Relaxed structures: amorphous SiO2/HfO2 with an oxide layer of 75% Tc and 25% In

Each slab has the added oxide between SiO2 below and HfO2 above. Learned potentials melted, quenched and relaxed it. DFT then relaxed only its middle, for up to 12 steps.

A slab (Hf24In2O120Si24Tc6), relaxed in r2SCAN:
176
Lattice="10.5 0 0 0 10.5 0 0 0 32" pbc="T T F"
O 3.967 4.629 5.35
O 3.258 1.998 5.585
O 1.226 3.705 5.642
O 4.621 7.228 5.683
Si 2.859 3.557 5.945
O 6.643 5.344 6.013
Si 5.016 5.669 6.097
O 6.356 9.007 6.348
O 9.648 1.973 6.414
O 9.304 4.615 6.393
O 3.869 9.921 6.402
O 8.404 7.239 6.451
Si 10.417 3.417 6.624
Si 4.815 8.59 6.617
O 8.76 9.915 6.575
Si 3.644 0.997 6.832
Si 8.084 5.656 6.778
Si 7.81 8.662 6.98
Si 8.967 0.831 7.362
O 5.014 1.647 7.421
O 2.965 3.715 7.557
O 4.716 5.544 7.675
O 7.546 1.38 7.921
O 2.458 1.23 7.974
O 0.539 3.223 8.143
O 4.599 8.04 8.147
O 2.336 6.853 8.331
O 8.011 5.58 8.407
Si 2.073 2.758 8.509
Si 6.07 1.26 8.568
Si 3.93 6.607 8.573
O 7.625 8.585 8.613
O 9.85 0.458 8.657
O 5.637 10.237 8.936
O 10.43 6.488 9.131
O 0.984 8.976 9.222
Si 1.246 7.385 9.411
Si 9.049 5.808 9.631
Si 6.557 9.138 9.703
Si 0.106 10.195 9.838
O 5.986 2.192 9.88
O 2.491 3.07 10.023
O 4.067 6.023 10.066
O 9.308 4.366 10.336
O 0.852 0.908 10.627
O 5.819 7.975 10.556
O 8.457 6.787 10.774
O 7.216 10.07 10.85
O 1.878 7.165 10.914
O 9.688 9.494 10.971
Si 3.165 6.282 11.391
Si 5.967 2.557 11.456
Si 2.897 3.324 11.573
O 4.5 3.161 11.785
O 7.259 3.489 11.787
Si 8.848 3.872 11.815
O 2.615 4.878 11.976
Si 0.563 1.524 12.117
O 9.808 2.6 12.198
Si 5.634 7.742 12.166
Si 8.465 6.724 12.398
O 4.187 7.039 12.418
Si 6.768 10.345 12.385
O 6.093 1.29 12.456
O 1.945 2.329 12.46
Si 9.531 9.568 12.584
O 8.974 5.208 12.79
O 6.884 6.903 12.793
O 5.693 9.219 12.853
O 0.189 0.181 13.023
O 9.376 7.967 12.982
O 8.171 10.248 13.176
O 4.158 1.988 14.666
O 0.732 6.593 14.763
O 1.811 4.052 14.96
O 6.522 0.199 15.554
O 6.513 3.042 15.611
Tc 1.056 5.306 15.8
Tc 4.937 2.622 15.994
O 8.919 9.719 16.165
O 3.192 9.029 16.444
O 4.126 4.072 16.529
O 10.126 4.702 16.473
O 7.914 6.176 16.601
Tc 7.447 10.13 16.84
O 2.119 5.913 17.14
O 4.865 1.534 17.4
O 6.607 8.777 17.433
O 2.301 1.744 17.596
O 7.273 1.178 17.97
O 10.113 2.049 17.993
Tc 3.17 8.745 18.079
Tc 7.499 5.904 18.186
O 5.798 5.65 18.256
In 3.548 5.004 18.355
O 3.886 7.234 18.448
O 1.544 8.838 18.65
Tc 1.198 2.146 18.768
O 1.342 3.946 18.835
O 8.293 4.486 18.793
O 8.779 9.886 18.845
O 4.194 9.937 18.92
O 8.084 7.202 19.198
Hf 5.597 1.565 19.346
Hf 8.771 1.284 19.412
O 4.634 3.342 19.378
O 0.93 0.574 19.63
O 7.24 2.467 20.176
O 6.525 10.38 20.297
O 2.234 2.54 20.52
O 2.929 5.408 20.503
Hf 8.07 8.954 20.474
O 9.987 2.731 20.588
O 10.045 8.157 20.747
O 9.96 5.344 20.818
O 6.244 7.931 20.798
O 2.907 8.486 20.84
Hf 1.068 9.403 20.91
Hf 1.187 4.341 21.007
O 6.552 5.158 20.974
Hf 4.83 9.381 20.983
O 4.282 0.831 21.132
Hf 8.281 4.162 21.09
In 4.696 4.337 21.197
O 9.117 0.242 21.267
O 1.266 0.441 22.26
Hf 2.895 1.748 22.28
Hf 9.96 6.843 22.329
Hf 2.935 7.005 22.328
Hf 10.001 1.671 22.378
Hf 6.557 6.721 22.393
O 1.302 5.793 22.473
O 8.292 5.676 22.629
O 4.633 5.98 22.558
O 8.164 8.228 22.591
O 8.453 2.983 22.712
O 1.144 3.075 22.727
O 4.313 3.099 22.743
O 1.147 8.309 22.742
O 4.584 8.564 22.792
O 2.915 1.905 24.426
O 6.412 1.907 24.424
O 9.911 1.905 24.421
O 2.915 7.155 24.424
O 6.408 7.156 24.426
O 9.913 7.154 24.422
O 2.916 4.432 24.617
O 6.41 4.433 24.618
O 9.915 4.43 24.617
O 2.916 9.682 24.617
O 6.411 9.684 24.616
O 9.913 9.682 24.616
Hf 1.165 3.316 24.904
Hf 4.663 3.315 24.909
Hf 8.162 3.316 24.906
Hf 1.163 8.568 24.903
Hf 4.663 8.565 24.907
Hf 8.162 8.568 24.906
Hf 2.916 0.651 26.009
Hf 6.414 0.653 26.008
Hf 9.914 0.655 26.006
Hf 2.915 5.902 26.008
Hf 6.412 5.901 26.01
Hf 9.915 5.902 26.005
O 1.159 1.948 26.378
O 4.667 1.946 26.384
O 8.165 1.946 26.381
O 1.166 4.754 26.432
O 4.662 4.752 26.439
O 8.163 4.752 26.432
O 1.161 7.196 26.375
O 4.663 7.195 26.382
O 8.165 7.193 26.376
O 1.166 10.006 26.43
O 4.664 10.003 26.435
O 8.162 10.004 26.432

A slab (Hf24In2O120Si24Tc6), relaxed in r2SCAN:
176
Lattice="10.5 0 0 0 10.5 0 0 0 32" pbc="T T F"
O 2.502 4.258 5.266
O 5.231 5.897 5.489
O 10.445 3.09 5.685
Si 3.899 4.96 5.916
O 7.493 2.953 6.11
O 7.966 6.501 6.145
O 4.702 3.563 6.244
Si 1.437 3.488 6.279
Si 9.06 3.06 6.625
Si 6.396 6.218 6.632
O 0.376 6.528 6.658
O 2.119 2.193 6.944
O 3.147 6.063 6.888
Si 6.14 3.351 6.993
Si 9.309 6.097 7.028
O 9.16 4.525 7.269
O 5.918 7.503 7.488
O 1.319 4.409 7.639
O 6.425 4.864 7.57
Si 1.668 5.991 7.579
O 9.197 1.808 7.659
O 5.834 2.175 8.062
O 5.696 10.062 8.227
O 3.481 0.656 8.308
Si 2.323 1.757 8.496
O 9.209 6.753 8.476
Si 6.169 8.598 8.648
Si 5.029 0.92 8.727
O 7.749 8.847 8.839
O 0.892 1.212 9.018
Si 9.854 1.72 9.141
O 1.892 6.64 9.058
Si 8.939 7.987 9.442
O 10.44 8.647 9.493
O 2.982 2.592 9.804
O 9.995 3.075 10.045
O 8.981 0.691 10.053
Si 1.075 7.629 10.101
O 5.46 8.344 10.069
O 5.061 1.101 10.336
O 8.382 7.402 10.838
O 2.248 8.389 10.864
Si 3.678 1.684 11.008
O 5.612 6.131 11.243
O 0.277 6.9 11.302
Si 10.347 3.875 11.418
O 1.348 4.538 11.425
O 2.591 0.614 11.475
Si 5.444 7.699 11.538
O 9.154 4.953 11.551
Si 9.049 0.595 11.678
O 6.263 3.69 11.808
Si 9.296 6.538 11.869
O 0.089 0.459 12.071
O 7.992 1.777 12.188
O 3.826 4.68 12.3
O 4.358 2.16 12.425
Si 5.404 4.997 12.366
Si 2.588 8.108 12.434
O 4.187 8.178 12.423
O 8.436 9.784 12.366
O 6.594 8.092 12.593
Si 1.566 0.325 12.705
Tc 6.22 2.071 12.723
Si 2.301 5.039 12.669
O 10.34 2.987 12.779
O 6.055 0.198 12.923
O 2.206 6.63 12.988
Si 7.101 9.47 13.19
O 1.897 9.33 13.257
O 9.022 6.809 13.418
O 1.711 1.47 13.825
O 5.939 5.398 13.809
Si 0.889 2.868 14.047
O 1.869 4.162 13.951
O 6.326 2.596 14.267
In 7.699 5.91 14.649
O 7.263 9.27 14.798
O 8.639 1.239 15.233
O 8.453 4.103 15.355
O 0.167 2.863 15.451
O 5.265 0.658 15.791
Tc 6.023 9.704 16.14
Tc 8.874 2.595 16.197
O 4.852 8.509 16.189
O 7.331 6.579 16.573
O 2.586 1.027 16.98
O 7.347 2.524 17.126
O 6.783 9.833 17.628
O 9.82 2.343 17.673
O 0.356 7.434 18.202
O 4.545 2.356 18.311
Tc 7.108 6.489 18.337
Tc 3.104 1.385 18.52
O 5.56 5.083 18.548
O 5.689 7.426 18.63
O 0.628 4.824 18.7
In 6.426 3.259 18.822
O 8.028 4.941 18.9
O 2.762 6.375 18.962
O 8.257 7.516 18.987
O 1.221 0.161 19.204
O 3.957 0.034 19.314
O 2.028 2.493 19.3
Tc 1.036 6.355 19.28
Hf 10.365 1.716 19.545
O 8.759 0.672 19.781
Hf 4.574 5.978 20.146
O 3.433 4.418 20.657
O 10.159 6.039 20.693
O 4.14 7.861 20.673
O 6.918 3.327 20.794
O 9.759 3.289 20.759
O 1.515 7.679 20.805
O 6.582 6.067 20.893
O 6.698 8.794 20.973
Hf 1.184 9.738 20.965
Hf 4.836 9.732 21.042
Hf 8.381 4.898 21.077
O 9.824 8.913 21.253
Hf 8.184 10.116 21.419
O 0.402 1.031 21.541
O 6.03 0.767 21.569
O 2.996 9.883 21.784
O 4.365 6.112 22.443
Hf 10.393 7.238 22.433
Hf 3.072 4.479 22.544
Hf 6.684 7.442 22.534
Hf 3.036 7.738 22.51
Hf 6.59 2.394 22.551
Hf 10.063 2.466 22.612
O 8.497 6.337 22.556
O 8.369 1.193 22.657
O 1.696 6.117 22.752
O 8.311 3.706 22.965
O 4.951 8.711 23.02
O 4.848 3.445 23.061
O 1.298 3.478 23.053
O 1.219 8.731 23.1
O 8.088 8.835 23.11
O 3.069 2.286 24.704
O 6.571 2.288 24.702
O 10.072 2.286 24.703
O 3.071 7.536 24.706
O 6.574 7.537 24.705
O 10.073 7.536 24.705
O 3.076 4.812 24.899
O 6.577 4.815 24.897
O 10.078 4.813 24.9
O 3.075 10.062 24.899
O 6.576 10.063 24.897
O 10.076 10.062 24.899
Hf 1.326 3.698 25.189
Hf 4.826 3.699 25.187
Hf 8.326 3.7 25.187
Hf 1.325 8.948 25.191
Hf 4.825 8.95 25.189
Hf 8.325 8.949 25.189
Hf 3.076 1.035 26.288
Hf 6.577 1.036 26.286
Hf 10.076 1.035 26.287
Hf 3.078 6.283 26.29
Hf 6.578 6.284 26.289
Hf 10.078 6.284 26.29
O 1.322 2.328 26.662
O 4.823 2.329 26.658
O 8.323 2.329 26.659
O 1.329 5.136 26.714
O 4.829 5.137 26.713
O 8.327 5.138 26.713
O 1.323 7.578 26.665
O 4.824 7.579 26.661
O 8.326 7.579 26.663
O 1.327 10.386 26.713
O 4.828 10.388 26.712
O 8.326 10.387 26.713

A slab (Hf24In2O120Si24Tc6), relaxed in r2SCAN:
176
Lattice="10.5 0 0 0 10.5 0 0 0 31" pbc="T T F"
O 4.016 4.548 5.074
O 9.2 5.596 5.146
O 1.372 5.433 5.193
O 5.059 8.904 5.155
O 6.581 5.103 5.28
O 3.246 7.139 5.254
O 7.426 7.683 5.319
O 5.934 2.507 5.438
O 7.062 10.428 5.392
O 8.515 2.015 5.541
O 2.529 9.743 5.532
O 0.161 3.307 5.714
Si 5.436 4.038 5.745
Si 2.9 5.617 5.661
Si 7.759 6.128 5.728
O 0.315 0.647 5.844
Si 3.629 8.592 5.826
Si 6.535 8.962 5.821
Si 0.003 4.905 5.867
Si 7.073 1.446 5.972
Si 9.963 1.967 6.244
Si 1.467 10.311 6.617
O 2.956 5.472 7.287
O 7.894 6.068 7.339
O 0.84 8.974 7.336
O 5.168 4.098 7.361
O 10.377 5.223 7.466
O 3.792 8.636 7.461
O 6.391 8.9 7.46
O 7.075 1.338 7.59
O 2.117 0.875 7.691
O 5.305 6.587 7.82
O 9.82 1.981 7.864
Si 4.356 5.309 8.085
O 4.625 1.343 8.169
Si 5.158 8.145 8.203
Si 9.157 5.873 8.319
Si 3.236 0.961 8.837
Si 6.098 1.626 8.849
O 9.635 7.385 8.763
Si 0.109 8.681 8.763
O 9.964 10.13 9.088
Si 9.828 1.226 9.292
O 6.589 3.063 9.439
O 8.703 4.871 9.501
O 3.213 10.042 9.594
O 4.106 5.182 9.674
O 5.151 8.252 9.796
O 2.895 2.04 9.992
O 1.154 8.421 9.973
O 5.941 0.638 10.128
O 8.531 1.281 10.245
O 0.394 2.061 10.207
Si 7.52 4.091 10.299
Si 2.215 9.394 10.689
O 6.489 5.194 10.826
Si 1.707 1.726 11.068
Si 4.907 5.28 11.093
Si 4.699 8.225 11.358
O 1.581 0.154 11.483
O 8.177 3.371 11.597
O 3.13 8.505 11.64
Si 5.779 0.508 11.732
Si 8.435 1.774 11.803
O 4.828 6.701 11.869
O 4.313 4.083 11.99
O 5.528 9.434 12.063
O 4.556 1.427 12.312
O 7.146 1.01 12.416
O 2.154 2.555 12.403
O 9.703 1.46 12.729
Si 3.762 2.781 12.767
O 8.365 5.987 13.001
O 6.404 3.358 13.716
O 9.857 3.982 14.141
O 3.884 3.085 14.363
In 10.444 1.886 14.51
Tc 8.911 5.4 14.459
O 4.404 8.478 14.519
O 4.819 5.537 14.621
O 6.812 9.75 14.684
Tc 5.767 4.22 15.013
O 9.837 6.616 15.122
O 4.565 0.697 15.435
O 0.625 9.159 15.437
Tc 5.293 9.611 15.386
O 7.412 5.089 15.485
O 1.555 1.624 15.591
O 8.835 1.523 15.951
Hf 3.231 2.324 16.258
O 5.33 3.344 16.431
O 9.869 4.415 16.739
O 3.045 9.462 16.801
O 2.573 4.026 16.917
Tc 1.424 8.851 16.887
O 5.606 9.084 17.04
O 8.469 9.524 17.125
O 1.452 7.116 17.252
Tc 8.321 0.66 17.397
O 6.717 1.013 18.016
O 3.682 1.489 18.139
O 7.763 3.511 18.059
O 0.657 9.693 18.115
Tc 9.093 4.699 18.216
O 8.18 6.151 18.205
Hf 2.311 5.419 18.269
O 4.038 6.284 18.439
In 4.455 10.042 18.552
O 9.259 1.113 18.747
O 0.13 5.427 19.052
O 9.354 8.261 19.528
O 2.583 3.948 19.741
O 3.066 8.9 19.652
O 9.265 3.531 19.815
O 5.849 8.692 19.778
Hf 7.506 2.36 19.932
O 5.659 3.112 19.997
Hf 3.571 2.191 20.118
Hf 7.636 7.524 20.103
O 2.165 6.512 20.181
Hf 4.249 7.189 20.193
O 6.152 6.074 20.367
Hf 0.225 7.243 20.534
O 4.573 0.449 20.642
O 2.099 1.097 20.806
O 7.333 0.732 20.952
O 8.874 6.219 20.996
Hf 2.531 9.803 21.416
Hf 5.673 4.5 21.506
Hf 9.598 4.454 21.617
Hf 2.27 4.833 21.589
Hf 6.048 9.867 21.558
O 4.08 5.801 21.71
O 7.608 3.522 21.807
O 0.913 8.65 21.774
O 3.997 3.252 21.95
O 7.437 8.418 21.896
O 0.741 3.366 21.989
O 0.574 5.861 22.003
O 4.215 8.626 21.996
O 2.403 4.498 23.631
O 5.905 4.499 23.63
O 9.403 4.498 23.63
O 2.402 9.75 23.643
O 5.905 9.749 23.64
O 9.401 9.749 23.645
O 2.403 1.969 23.83
O 5.901 1.97 23.831
O 9.402 1.97 23.831
O 2.403 7.224 23.835
O 5.902 7.222 23.834
O 9.403 7.223 23.835
Hf 0.653 3.084 24.112
Hf 4.152 3.083 24.114
Hf 7.651 3.085 24.113
Hf 0.653 8.337 24.127
Hf 4.154 8.335 24.125
Hf 7.653 8.336 24.126
Hf 2.402 0.5 25.225
Hf 5.902 0.498 25.224
Hf 9.401 0.502 25.226
Hf 2.402 5.745 25.217
Hf 5.902 5.745 25.217
Hf 9.402 5.744 25.217
O 0.653 1.646 25.642
O 4.151 1.643 25.645
O 7.65 1.645 25.643
O 0.652 4.449 25.587
O 4.154 4.449 25.587
O 7.655 4.45 25.587
O 0.653 6.89 25.646
O 4.151 6.889 25.647
O 7.65 6.89 25.646
O 0.653 9.704 25.602
O 4.157 9.701 25.599
O 7.651 9.703 25.601

A slab (Hf24In2O120Si24Tc6), relaxed in r2SCAN:
176
Lattice="10.5 0 0 0 10.5 0 0 0 32" pbc="T T F"
O 6.726 3.791 5.345
O 4.233 2.712 5.415
O 1.91 1.123 5.805
O 9.252 4.657 5.842
Si 5.255 3.833 6.031
O 4.84 5.424 6.009
O 0.233 6.815 6.159
O 0.331 9.541 6.181
Si 3.357 1.663 6.332
Si 7.985 3.82 6.373
O 4.16 0.255 6.559
O 8.543 8.26 6.634
O 8.288 2.269 6.692
Si 10.364 5.351 6.797
Si 10.164 8.204 6.794
Si 1.011 0.326 6.906
O 1.026 4.237 6.94
O 6.202 9.382 7.033
O 4.175 7.852 7.165
Si 4.406 6.244 7.375
Si 4.647 9.438 7.412
O 10.489 1.35 7.612
O 2.946 2.609 7.613
O 5.408 3.419 7.627
Si 7.622 9.087 7.687
O 7.623 4.59 7.764
O 3.037 5.492 7.766
Si 8.918 1.454 7.93
Si 2.288 4.052 7.941
O 8.337 10.475 8.024
O 1.908 10.267 8.131
O 9.9 5.67 8.329
O 10.433 8.205 8.408
Si 6.268 4.406 8.617
O 5.475 5.844 8.584
O 4.267 9.809 8.954
O 7.386 8.302 9.072
O 8.599 2.178 9.328
Si 10.288 6.881 9.335
O 1.787 3.904 9.457
Si 2.767 10.12 9.488
O 6.58 3.69 10.044
O 1.052 6.333 10.167
O 3.053 0.915 10.443
O 9.234 7.353 10.516
O 2.163 8.949 10.453
Si 7.866 2.835 10.577
Si 7.82 8.166 10.607
Si 1.646 4.909 10.713
O 5.643 0.951 11.297
O 3.156 5.187 11.258
O 6.781 7.165 11.343
O 7.722 9.608 11.359
O 8.61 4.064 11.508
Si 4.113 0.657 11.672
O 7.92 1.718 11.709
O 0.783 4.258 11.889
Si 2.669 8.847 12.018
O 4.137 9.556 12.004
Si 7.002 0.409 12.074
O 2.85 7.38 12.607
Si 3.47 5.876 12.693
O 5.093 5.833 12.815
Si 6.297 6.874 12.845
O 1.758 9.852 12.918
O 3.472 1.409 12.972
Tc 8.414 4.387 13.265
O 7.699 5.987 13.425
O 6.788 0.35 13.632
In 1.539 3.627 13.693
Si 2.232 0.646 13.797
O 6.121 8.041 13.829
O 7.308 3.319 13.862
O 2.851 5.091 13.941
O 1.055 1.72 13.968
O 9.809 4.29 14.217
O 0.612 7.972 14.472
O 8.721 9.289 15.132
In 6.576 9.5 15.138
O 2.806 0.128 15.202
Tc 10.025 8.279 15.708
O 5.027 4.172 16.089
O 2.357 3.348 16.169
O 9.423 6.78 16.189
O 5.013 9.667 16.37
Si 3.704 0.032 16.544
O 6.925 7.77 16.596
O 4.336 1.595 16.774
Tc 3.88 3.314 16.946
O 0.311 9.115 17.024
O 2.985 5.602 17.369
O 7.532 0.921 17.709
O 2.784 10.169 17.791
O 7.113 5.325 17.868
Tc 7.084 6.986 18.108
O 0.701 6.969 18.296
O 0.903 4.317 18.38
Tc 1.84 5.688 18.623
O 3.992 3.573 18.656
Hf 1.547 8.97 18.843
O 9.93 0.497 18.931
O 8.535 7.574 18.902
O 5.727 7.424 19.053
Tc 8.291 0.77 19.213
O 2.913 7.574 19.174
O 7.626 9.906 20.021
O 8.014 2.248 20.199
O 2.609 5.308 20.253
O 0.136 8.725 20.402
O 2.365 9.802 20.48
O 2.767 2.154 20.744
O 0.103 2.523 20.687
O 0.066 5.629 20.734
O 8.018 5.585 20.699
O 5.287 2.107 20.777
O 5.123 5.594 20.785
Hf 4.156 7.417 20.79
Hf 9.319 7.257 20.897
O 5.033 9.252 20.859
Hf 4.023 3.77 20.999
Hf 9.317 3.927 21.089
Hf 3.884 0.507 21.181
O 2.542 7.413 22.036
O 7.757 7.671 22.073
Hf 1.292 2.153 22.2
Hf 6.592 5.653 22.198
Hf 1.2 9.325 22.185
Hf 6.676 2.092 22.281
Hf 1.432 5.7 22.271
Hf 6.584 9.313 22.262
O 7.704 0.424 22.38
O 7.797 3.787 22.42
O 2.568 4.023 22.424
O 0.068 0.414 22.649
O 2.569 0.415 22.655
O 5.273 3.923 22.672
O 10.498 4.006 22.745
O 5.301 7.369 22.663
O 10.489 7.431 22.672
O 5.214 0.473 22.759
O 1.152 9.185 24.35
O 6.402 9.19 24.348
O 1.156 2.194 24.352
O 6.406 2.197 24.352
O 1.153 5.685 24.354
O 6.405 5.687 24.354
O 9.127 2.188 24.546
O 9.126 5.688 24.55
O 3.873 9.183 24.546
O 9.125 9.189 24.54
O 3.878 2.187 24.552
O 3.876 5.685 24.553
Hf 4.987 0.435 24.834
Hf 10.239 0.438 24.832
Hf 4.993 3.937 24.84
Hf 10.242 3.938 24.836
Hf 4.988 7.435 24.836
Hf 10.239 7.437 24.833
Hf 2.404 2.184 25.939
Hf 7.654 2.187 25.936
Hf 2.402 5.682 25.941
Hf 7.654 5.687 25.939
Hf 2.401 9.181 25.937
Hf 7.653 9.187 25.932
O 1.105 0.439 26.306
O 6.357 0.441 26.305
O 1.109 3.937 26.314
O 6.36 3.94 26.315
O 1.105 7.434 26.309
O 6.357 7.442 26.307
O 3.546 0.429 26.359
O 8.798 0.435 26.357
O 3.551 3.933 26.366
O 8.801 3.936 26.36
O 3.547 7.434 26.364
O 8.798 7.441 26.358

A slab (Hf24In2O120Si24Tc6), relaxed in r2SCAN:
176
Lattice="10.5 0 0 0 10.5 0 0 0 32" pbc="T T F"
O 2.177 1.953 5.156
O 4.917 3.121 5.418
O 10.025 1.533 5.574
O 7.594 2.522 5.67
O 1.139 9.95 5.676
O 7.888 10.375 5.803
Si 1.027 1.058 5.934
Si 3.613 2.255 5.929
O 4.228 0.771 6.103
Si 8.544 1.323 6.219
O 7.317 7.693 6.2
Si 6.32 3.353 6.255
O 6.665 4.953 6.262
O 0.892 7.412 6.415
O 9.104 5.886 6.535
O 3.289 8.769 6.554
Si 1.653 8.799 6.723
O 0.946 4.78 6.757
Si 7.544 6.204 6.842
Si 7.343 9.203 6.803
Si 0.102 6.146 7.064
Si 4.272 9.977 7.072
O 3.107 3.1 7.229
O 5.803 9.532 7.195
O 1.308 1.248 7.54
O 6.145 2.661 7.733
Si 2.081 4.221 7.764
O 8.712 1.345 7.863
O 3.034 5.487 8.12
O 8.376 9.32 8.083
O 1.35 9.315 8.265
O 7.179 6.339 8.421
O 3.615 0.023 8.457
O 10.498 6.438 8.644
Si 2.012 0.276 8.651
Si 8.544 0.18 8.987
O 5.201 4.58 9.051
O 1.202 4.075 9.174
Si 5.721 3.086 9.279
Si 4.083 5.669 9.351
O 4.941 7.038 9.555
Si 0.206 5.268 9.771
Si 6.569 6.854 9.805
O 9.845 10.467 9.947
O 7.243 0.254 9.976
O 1.986 1.024 10.045
O 4.427 2.352 9.988
O 9.27 4.622 10.168
O 7.027 3.197 10.26
O 7.298 8.181 10.303
O 3.432 5.353 10.85
Si 3.246 1.646 10.873
O 6.895 5.728 10.916
O 0.88 6.117 10.949
Si 7.863 4.421 10.976
Si 7.188 9.564 11.127
Si 10.007 10.058 11.535
O 3.885 0.459 11.698
O 0.245 8.63 11.815
O 2.37 2.576 11.911
O 5.856 9.376 11.986
O 8.485 9.833 12.073
O 0.221 0.867 12.213
Si 0.671 7.082 12.243
O 8.218 4.248 12.547
O 5.079 3.953 12.602
Tc 3.917 5.153 12.616
Si 0.989 2.225 12.713
Si 5.016 0.038 12.772
O 0.132 3.574 12.862
O 2.117 7.191 12.942
O 6.094 1.196 13.021
O 10.047 6.226 13.08
O 4.715 6.551 13.27
Si 9.539 4.697 13.459
O 2.73 4.652 13.671
O 4.239 9.913 14.022
In 3.466 8.095 14.173
O 1.374 1.792 14.28
In 6.669 2.012 14.707
O 9.049 1.434 14.805
O 9.254 4.574 15.01
O 4.464 2.26 15.128
Tc 0.085 1.567 15.558
O 7.891 8.027 15.701
O 5.125 8 15.791
O 6.584 10.447 15.752
O 2.222 7.982 15.857
O 6.874 3.464 15.951
Tc 6.553 8.822 16.309
O 0.42 0.161 16.402
O 0.07 2.886 16.59
O 4.01 4.598 16.634
Tc 4.056 2.919 16.679
Hf 8.455 4.221 16.968
O 2.505 2.353 17.052
Tc 2.354 8.416 17.553
O 3.358 9.748 17.748
O 5.087 2.273 17.944
O 7.145 5.281 18.045
O 6.632 8.842 18.047
O 8.565 2.559 18.056
O 9.959 5.202 18.108
O 0.747 8.748 18.194
O 3.02 7.15 18.416
O 0.608 1.038 19.242
O 1.894 3.891 19.624
O 6.656 0.732 19.769
O 3.159 1.491 19.919
Hf 8.469 1.921 19.917
Hf 10.435 5.184 19.904
Hf 6.586 5.291 19.879
Hf 5.266 2.387 20.049
O 4.853 4.303 19.997
Tc 1.488 2.263 20.095
O 8.633 7.985 20.065
Hf 10.429 8.989 20.099
Hf 6.84 9.206 20.138
O 10.216 3.139 20.304
O 7.076 3.279 20.321
O 5.909 7.221 20.346
O 0.812 7.06 20.388
O 8.95 10.394 20.46
O 8.592 5.482 20.665
O 1.708 9.489 21.043
O 4.963 9.441 21.069
Hf 3.392 0.011 21.751
O 1.53 1.899 21.832
O 4.828 1.712 21.904
O 8.595 1.821 22.002
Hf 8.587 7.054 22.003
Hf 4.98 7.557 22.198
O 10.047 8.685 22.231
O 7.298 8.826 22.161
Hf 1.62 7.618 22.261
O 3.309 6.297 22.363
O 6.725 6.15 22.512
O 10.405 6.078 22.526
Hf 8.676 10.367 22.575
O 3.326 8.758 22.8
O 3.298 3.538 23.447
O 6.768 3.479 23.458
O 10.329 3.468 23.495
O 7.042 0.779 23.615
O 10.215 0.774 23.614
O 3.179 0.92 23.61
Hf 5.03 2.535 23.799
Hf 1.567 2.576 23.899
Hf 8.531 2.598 23.892
O 1.546 6.979 24.243
O 5.048 6.978 24.237
O 8.56 6.974 24.241
Hf 3.318 5.444 24.439
Hf 6.823 5.442 24.439
Hf 10.318 5.441 24.441
O 1.567 4.455 24.938
O 5.068 4.458 24.936
O 8.567 4.451 24.947
O 1.551 9.549 24.919
O 8.551 9.545 24.922
O 5.056 9.55 24.907
Hf 3.298 0.15 25.456
Hf 6.799 0.149 25.468
Hf 10.297 0.147 25.466
O 1.557 1.485 25.622
O 5.055 1.485 25.624
O 8.558 1.481 25.64
Hf 1.554 7.881 26.048
Hf 5.055 7.886 26.043
Hf 8.557 7.877 26.049
O 3.307 6.63 26.18
O 6.808 6.632 26.177
O 10.308 6.626 26.186
O 3.31 9.072 26.759
O 6.797 9.07 26.768
O 10.303 9.067 26.768
